Relaxed crystal structures

Ba2InTaO6 (R-3m), relaxed in r2SCAN:
{"group": "R-3m", "cell": {"a": 5.873, "c": 28.921}, "sites": [["Ba", "3a", 0, 0, 0], ["Ba", "3b", 0, 0, 0.5], ["Ba", "6c", 0, 0, 0.2443], ["Ta", "6c", 0, 0, 0.3747], ["In", "6c", 0, 0, 0.1245], ["O", "9e", 0.5, 0, 0], ["O", "9d", 0.5, 0, 0.5], ["O", "18h", 0.8408, 0.1592, 0.4115]]}

Ba4Ta2O9 (P321), relaxed in r2SCAN:
{"group": "P321", "cell": {"a": 5.956, "c": 8.178}, "sites": [["Ba", "1a", 0, 0, 0], ["Ba", "1b", 0, 0, 0.5], ["Ba", "2d", "1/3", "2/3", 0.2668], ["Ta", "2d", "1/3", "2/3", 0.8401], ["O", "3e", 0.5278, 0, 0], ["O", "6g", 0.1334, 0.3548, 0.7223]]}
